Relaxed surfaces of UBi (Pm-3m)

Miller indices refer to the conventional cell with roughly a = 3.8 Å. A slab's termination, or an adsorbate's site, needn't be the most stable one. Unless it was free, the lattice is the bulk crystal's, which may come from another functional.

A (100) slab (8 Bi and 8 U atoms, net moment 24.5 μB), relaxed in r2SCAN+rVV10:
16
Lattice="5.4114 0 0 0 5.4114 0 0 0 30.7259" pbc="T T F"
Bi 2.706 0 7.845
U 0 0 9.679
U 2.706 2.706 9.679
Bi 0 2.706 11.457
Bi 2.706 0 11.635
U 0 0 13.469
U 2.706 2.706 13.469
Bi 0 2.706 15.312
Bi 2.706 0 15.413
U 0 0 17.257
U 2.706 2.706 17.257
Bi 0 2.706 19.091
Bi 2.706 0 19.269
U 0 0 21.046
U 2.706 2.706 21.046
Bi 0 2.706 22.881

A (110) slab (6 Bi and 6 U atoms, net moment 19 μB), relaxed in r2SCAN+rVV10:
12
Lattice="3.8265 0 0 0 5.4114 0 0 0 28.9486" pbc="T T F"
Bi 1.913 0 7.402
U 0 2.706 7.852
U 0 0 10.384
Bi 1.913 2.706 10.433
Bi 1.913 0 13.11
U 0 2.706 13.132
U 0 0 15.817
Bi 1.913 2.706 15.839
Bi 1.913 0 18.515
U 0 2.706 18.564
U 0 0 21.096
Bi 1.913 2.706 21.546

A (211) slab (7 Bi and 7 U atoms, net moment 21.3 μB), relaxed in r2SCAN+rVV10:
14
Lattice="5.4114 0 0 0 6.6276 0 0 0 24.7929" pbc="T T F"
Bi 0 5.941 7.507
U 0 2.551 7.92
Bi 2.706 3.361 9.204
U 2.706 6.621 9.303
U 0 4.469 10.835
Bi 0 1.133 10.855
U 2.706 2.209 12.396
Bi 2.706 5.523 12.396
Bi 0 3.285 13.938
U 0 6.577 13.958
U 2.706 4.425 15.49
Bi 2.706 1.057 15.589
U 0 1.867 16.873
Bi 0 5.105 17.286

A (210) slab (14 Bi and 14 U atoms, net moment 32.5 μB), relaxed in r2SCAN+rVV10 with the first 10 atoms held:
28
Lattice="7.6529 0 0 0 8.5562 0 0 0 27.3987" pbc="T T F"
Bi 1.913 4.278 11.988
Bi 5.74 4.278 11.988
U 0 6.845 12.844
U 3.826 6.845 12.844
Bi 1.913 0.856 13.699
Bi 5.74 0.856 13.699
U 0 3.422 14.555
U 3.826 3.422 14.555
Bi 1.913 5.989 15.411
Bi 5.74 5.989 15.411
U 0 0.66 7.932
Bi 2.017 2.955 8.242
Bi 5.636 2.955 8.242
U 0 5.147 9.595
U 3.826 5.201 9.609
Bi 1.909 7.765 10.074
Bi 5.744 7.765 10.074
U 3.826 1.731 10.989
U 0 1.768 11.164
U 3.826 8.499 16.235
U 0 8.536 16.41
Bi 1.917 2.503 17.325
Bi 5.736 2.503 17.325
U 0 5.067 17.79
U 3.826 5.121 17.803
Bi 1.809 7.312 19.157
Bi 5.844 7.312 19.157
U 3.826 1.051 19.467
